Relaxed surfaces of Ni3InSnSe2 (R-3m)

Miller indices refer to the conventional cell with roughly a = 5.5 Å, c = 14.1 Å. A slab's termination, or an adsorbate's site, needn't be the most stable one. Unless it was free, the lattice is the bulk crystal's, which may come from another functional.

A (0001) slab (2 In, 6 Ni, 4 Se and 2 Sn atoms), relaxed in RPBE with the first 8 atoms held:
14
Lattice="5.5702 0 0 -2.7851 4.8239 0 0 0 23.1438" pbc="T T F"
In 0 0 5.778
Se 0 3.216 6.578
Ni 0 1.641 8.354
Sn 2.785 1.608 8.426
Ni -1.364 4.004 8.354
Ni 1.364 4.004 8.354
Se 0 0 9.968
In 0 3.216 10.676
Se 2.785 1.608 11.418
Ni -1.337 2.444 12.992
Ni 1.337 2.444 12.992
Ni 0 4.76 12.992
Sn 0 0 13.095
Se 0 3.216 14.745

A (0001) slab with CO added as an adsorbate (1 C, 2 In, 6 Ni, 1 O, 4 Se and 2 Sn atoms), relaxed in RPBE with the first 8 atoms held:
16
Lattice="5.5702 0 0 -2.7851 4.8239 0 0 0 23.1438" pbc="T T F"
In 0 0 5.778
Se 0 3.216 6.578
Ni 0 1.641 8.354
Sn 2.785 1.608 8.426
Ni -1.364 4.004 8.354
Ni 1.364 4.004 8.354
Se 0 0 9.968
In 0 3.216 10.676
Se 2.785 1.609 11.381
Sn 0.001 0.001 12.974
Ni 2.786 0.059 13.199
Ni 1.443 2.384 13.197
Ni 4.127 2.384 13.199
C 2.787 1.608 14.494
Se 0.001 3.217 14.799
O 2.785 1.61 15.684

A (0001) slab with CO added as an adsorbate (1 C, 2 In, 6 Ni, 1 O, 4 Se and 2 Sn atoms), relaxed in RPBE with the first 8 atoms held:
16
Lattice="5.5702 0 0 -2.7851 4.8239 0 0 0 23.1438" pbc="T T F"
Se 0 3.216 5.925
Sn 0 0 7.568
Ni -1.34 2.442 7.674
Ni 1.34 2.442 7.674
Ni 0 4.763 7.674
Se 2.785 1.608 9.259
In 0 3.216 9.968
Se 0 0 10.676
Sn 2.785 1.608 12.217
Ni 0 1.643 12.289
Ni -1.363 4.003 12.289
Ni 1.363 4.003 12.289
Se 0 3.216 14.068
In 0 0 14.866
C -0.864 2.717 18.802
O 0.075 3.259 19.156
